Relaxed surfaces of Ni8Cu3ZnGe5Ga2 (P1)

Miller indices refer to the conventional cell with roughly a = 7.7 Å, b = 4.9 Å, c = 7.6 Å, alpha = 90.0°, beta = 120.3°, gamma = 90.0°. A slab's termination, or an adsorbate's site, needn't be the most stable one. Unless it was free, the lattice is the bulk crystal's, which may come from another functional.

A (001) slab with H added as an adsorbate (Cu12Ga8Ge20HNi32Zn4), relaxed in r2SCAN with the first 38 atoms held:
77
Lattice="4.913 7.6735 0 -4.9352 7.6735 0 0 0 26.2621" pbc="T T F"
Ge -2.468 9.587 6.234
Ge 2.456 9.587 6.234
Ge -2.458 5.756 6.252
Ge 2.466 5.756 6.252
Ni -1.24 3.834 6.776
Ni 1.275 3.827 6.803
Ni -3.659 7.682 6.829
Ni -1.267 7.677 6.834
Ni 1.265 7.682 6.829
Ni 3.657 7.677 6.834
Ni -1.251 11.507 6.776
Ni 1.264 11.501 6.803
Ga 0.01 5.757 7.504
Ga -0.002 13.431 7.504
Ga -0.008 1.913 7.57
Ga -0.019 9.587 7.57
Ge -2.426 11.413 8.836
Ge 2.498 11.413 8.836
Ni 0.025 3.86 8.982
Ni 0 7.647 9.022
Ge -2.456 7.73 8.969
Ge 2.468 7.73 8.969
Ni 0.014 11.534 8.982
Ni -0.011 15.32 9.022
Cu 1.19 1.916 10.101
Cu -3.703 5.793 10.115
Cu -1.253 5.77 10.092
Cu 1.221 5.793 10.115
Cu 3.671 5.77 10.092
Ni -1.298 9.562 10.087
Cu 1.179 9.59 10.101
Ni 3.626 9.562 10.087
Ni 2.42 3.863 11.145
Ni 2.409 11.536 11.145
Ge -0.096 7.784 11.317
Ge 4.828 7.784 11.317
Zn -0.047 3.794 11.365
Zn -0.058 11.468 11.365
Ge -2.456 9.549 12.407
Ge 2.47 9.552 12.413
Ge -2.496 5.742 12.505
Ge 2.423 5.766 12.493
Ni -3.716 7.653 13.241
Ni -1.278 7.635 13.288
Ni 3.648 7.647 13.309
Ni 1.203 7.666 13.264
Ni -1.312 3.812 13.447
Ni 1.245 3.842 13.421
Ni -1.333 11.501 13.419
Ni 1.231 11.495 13.441
Ga 0.008 1.908 14.119
Ga -0.05 9.584 14.115
Ga -0.051 5.732 14.215
Ga -0.064 13.402 14.194
Ge -2.484 7.537 15.322
Ge 2.427 7.607 15.35
Ni -4.885 7.702 15.54
Ni 0.017 3.77 15.589
Ge 2.427 3.895 15.615
Ni -0.012 7.714 15.556
Ni -0.084 11.451 15.585
Ge 2.408 11.527 15.629
Ni -1.339 5.773 16.605
Ni 3.59 5.789 16.615
Cu 3.587 9.548 16.722
Cu 1.109 5.658 16.787
Cu 1.13 9.677 16.812
Cu 1.111 13.347 16.756
Cu 1.11 2.022 16.923
Cu -1.313 9.608 16.859
Ni 2.287 7.644 17.561
Ni -2.62 7.667 17.557
Ge -0.652 3.941 17.863
Zn -0.152 7.565 17.942
Zn 4.745 7.582 17.929
Ge -0.471 11.714 17.894
H -2.593 9.19 18.063

A (001) slab with H added as an adsorbate (Cu12Ga8Ge20HNi32Zn4), relaxed in r2SCAN with the first 38 atoms held:
77
Lattice="4.913 7.6735 0 -4.9352 7.6735 0 0 0 26.2621" pbc="T T F"
Zn -0.188 7.609 5.816
Zn 4.736 7.609 5.816
Ge -0.653 3.934 5.897
Ge -0.664 11.608 5.897
Ni -2.664 7.651 6.206
Ni 2.26 7.651 6.206
Cu 1.122 2.017 6.94
Cu 1.111 9.69 6.94
Cu 1.09 5.643 6.956
Cu -1.346 9.551 7.023
Cu 3.578 9.551 7.023
Cu 1.079 13.317 6.956
Ni -1.355 5.787 7.129
Ni 3.569 5.787 7.129
Ge 2.412 3.879 8.143
Ge 2.401 11.553 8.143
Ni -0.042 3.802 8.194
Ni -4.898 7.685 8.204
Ni 0.026 7.685 8.204
Ni -0.053 11.475 8.194
Ge -2.482 7.574 8.413
Ge 2.442 7.574 8.413
Ga -0.022 1.909 9.626
Ga -0.053 5.74 9.59
Ga -0.033 9.582 9.626
Ga -0.064 13.414 9.59
Ni -1.303 3.82 10.338
Ni 1.236 3.831 10.34
Ni -1.314 11.493 10.338
Ni 1.225 11.505 10.34
Ni -3.721 7.669 10.487
Ni -1.286 7.652 10.458
Ni 1.203 7.669 10.487
Ni 3.638 7.652 10.458
Ge -2.503 5.766 11.275
Ge 2.421 5.766 11.275
Ge -2.457 9.545 11.365
Ge 2.467 9.545 11.365
Zn -0.045 3.793 12.384
Zn -0.06 11.466 12.385
Ge -0.084 7.78 12.45
Ge 4.829 7.781 12.451
Ni 2.415 3.858 12.612
Ni 2.404 11.536 12.625
Cu -3.694 5.803 13.642
Cu 1.195 1.914 13.675
Cu -1.239 5.773 13.662
Cu 1.235 5.794 13.665
Cu 3.682 5.769 13.678
Ni -1.283 9.558 13.679
Cu 1.184 9.587 13.675
Ni 3.64 9.559 13.679
Ni 0.008 7.633 14.746
Ni 0.001 15.308 14.747
Ni 0.029 3.877 14.774
Ge -2.445 7.728 14.799
Ge 2.482 7.732 14.801
Ni 0.029 11.553 14.774
Ge -2.405 3.751 14.93
Ge -2.416 11.424 14.916
Ga 0.002 1.917 16.184
Ga -0.007 9.591 16.181
Ga 0.083 5.761 16.327
Ga -0.051 13.435 16.323
Ni 1.295 3.814 16.934
Ni -3.648 7.684 16.931
Ni -1.252 7.679 16.927
Ni 1.29 7.705 16.912
Ni 3.657 7.696 16.916
Ni -1.224 3.844 16.978
Ni -1.249 11.494 16.957
Ni 1.271 11.51 16.954
Ge -2.446 5.763 17.471
Ge -2.455 9.594 17.531
Ge 2.471 9.597 17.526
Ge 2.479 5.761 17.795
H 2.471 5.778 19.343

A (001) slab with CH3 added as an adsorbate (CCu12Ga8Ge20H3Ni32Zn4), relaxed in r2SCAN with the first 38 atoms held:
80
Lattice="4.913 7.6735 0 -4.9352 7.6735 0 0 0 26.2621" pbc="T T F"
Ge -2.468 9.587 6.234
Ge 2.456 9.587 6.234
Ge -2.458 5.756 6.252
Ge 2.466 5.756 6.252
Ni -1.24 3.834 6.776
Ni 1.275 3.827 6.803
Ni -3.659 7.682 6.829
Ni -1.267 7.677 6.834
Ni 1.265 7.682 6.829
Ni 3.657 7.677 6.834
Ni -1.251 11.507 6.776
Ni 1.264 11.501 6.803
Ga 0.01 5.757 7.504
Ga -0.002 13.431 7.504
Ga -0.008 1.913 7.57
Ga -0.019 9.587 7.57
Ge -2.426 11.413 8.836
Ge 2.498 11.413 8.836
Ni 0.025 3.86 8.982
Ni 0 7.647 9.022
Ge -2.456 7.73 8.969
Ge 2.468 7.73 8.969
Ni 0.014 11.534 8.982
Ni -0.011 15.32 9.022
Cu 1.19 1.916 10.101
Cu -3.703 5.793 10.115
Cu -1.253 5.77 10.092
Cu 1.221 5.793 10.115
Cu 3.671 5.77 10.092
Ni -1.298 9.562 10.087
Cu 1.179 9.59 10.101
Ni 3.626 9.562 10.087
Ni 2.42 3.863 11.145
Ni 2.409 11.536 11.145
Ge -0.096 7.784 11.317
Ge 4.828 7.784 11.317
Zn -0.047 3.794 11.365
Zn -0.058 11.468 11.365
Ge -2.456 9.545 12.404
Ge 2.473 9.553 12.405
Ge -2.502 5.761 12.493
Ge 2.427 5.756 12.496
Ni 1.215 7.67 13.242
Ni -1.266 7.648 13.313
Ni 3.648 7.647 13.308
Ni -3.714 7.663 13.268
Ni -1.323 3.821 13.428
Ni 1.241 3.818 13.422
Ni -1.333 11.483 13.433
Ni 1.229 11.509 13.428
Ga -0.019 1.902 14.126
Ga -0.016 9.576 14.122
Ga -0.035 5.74 14.158
Ga -0.068 13.412 14.184
Ge -2.47 7.564 15.345
Ge 2.437 7.592 15.36
Ni -0.052 3.809 15.549
Ge 2.388 3.851 15.619
Ni -4.874 7.689 15.586
Ni 0.046 7.68 15.568
Ni -0.058 11.46 15.562
Ge 2.382 11.562 15.627
Ni 3.563 5.765 16.501
Ni -1.365 5.778 16.634
Cu 3.556 9.554 16.619
Cu -1.369 9.552 16.742
Cu 1.089 2.03 16.841
Cu 1.082 5.655 16.761
Cu 1.096 9.668 16.764
Cu 1.058 13.315 16.816
Ni -2.731 7.658 17.538
Ni 2.212 7.655 17.638
Ge -0.63 3.914 17.84
Ge -0.68 11.626 17.837
Zn -0.263 7.599 17.938
Zn 4.628 7.603 17.941
C 3.065 7.623 19.483
H 2.591 6.726 19.884
H 4.089 7.591 19.915
H 2.633 8.528 19.91

A (001) slab with CH3 added as an adsorbate (CCu12Ga8Ge20H3Ni32Zn4), relaxed in r2SCAN with the first 38 atoms held:
80
Lattice="4.913 7.6735 0 -4.9352 7.6735 0 0 0 26.2621" pbc="T T F"
Zn -0.188 7.609 5.816
Zn 4.736 7.609 5.816
Ge -0.653 3.934 5.897
Ge -0.664 11.608 5.897
Ni -2.664 7.651 6.206
Ni 2.26 7.651 6.206
Cu 1.122 2.017 6.94
Cu 1.111 9.69 6.94
Cu 1.09 5.643 6.956
Cu -1.346 9.551 7.023
Cu 3.578 9.551 7.023
Cu 1.079 13.317 6.956
Ni -1.355 5.787 7.129
Ni 3.569 5.787 7.129
Ge 2.412 3.879 8.143
Ge 2.401 11.553 8.143
Ni -0.042 3.802 8.194
Ni -4.898 7.685 8.204
Ni 0.026 7.685 8.204
Ni -0.053 11.475 8.194
Ge -2.482 7.574 8.413
Ge 2.442 7.574 8.413
Ga -0.022 1.909 9.626
Ga -0.053 5.74 9.59
Ga -0.033 9.582 9.626
Ga -0.064 13.414 9.59
Ni -1.303 3.82 10.338
Ni 1.236 3.831 10.34
Ni -1.314 11.493 10.338
Ni 1.225 11.505 10.34
Ni -3.721 7.669 10.487
Ni -1.286 7.652 10.458
Ni 1.203 7.669 10.487
Ni 3.638 7.652 10.458
Ge -2.503 5.766 11.275
Ge 2.421 5.766 11.275
Ge -2.457 9.545 11.365
Ge 2.467 9.545 11.365
Zn -0.046 3.787 12.383
Ge -0.097 7.786 12.45
Zn -0.06 11.459 12.384
Ge 4.841 7.781 12.45
Ni 2.415 3.867 12.612
Ni 2.403 11.541 12.626
Cu 1.197 1.911 13.676
Cu -3.693 5.799 13.661
Cu -1.236 5.768 13.678
Cu 1.231 5.787 13.669
Cu 3.689 5.763 13.679
Ni -1.287 9.56 13.688
Cu 1.184 9.581 13.665
Ni 3.636 9.552 13.664
Ni -4.915 7.659 14.746
Ni 0.015 7.655 14.744
Ni 0.023 3.831 14.772
Ge -2.44 7.731 14.798
Ge 2.482 7.725 14.795
Ni 0.037 11.511 14.772
Ge -2.413 11.403 14.914
Ge 2.508 11.401 14.93
Ga 0.026 5.749 16.244
Ga 0.015 13.424 16.245
Ga 0.068 1.905 16.273
Ga -0.055 9.579 16.259
Ni 1.303 3.83 16.927
Ni -3.625 7.665 16.907
Ni -1.262 7.659 16.91
Ni 1.281 7.675 16.929
Ni 3.675 7.67 16.926
Ni -1.245 11.512 16.947
Ni -1.22 3.823 16.977
Ni 1.276 11.492 16.958
Ge -2.438 5.749 17.506
Ge 2.483 5.743 17.507
Ge 2.475 9.58 17.496
Ge -2.444 9.582 17.816
C -2.477 9.549 19.793
H -3.084 8.713 20.137
H -1.455 9.422 20.151
H -2.881 10.485 20.175
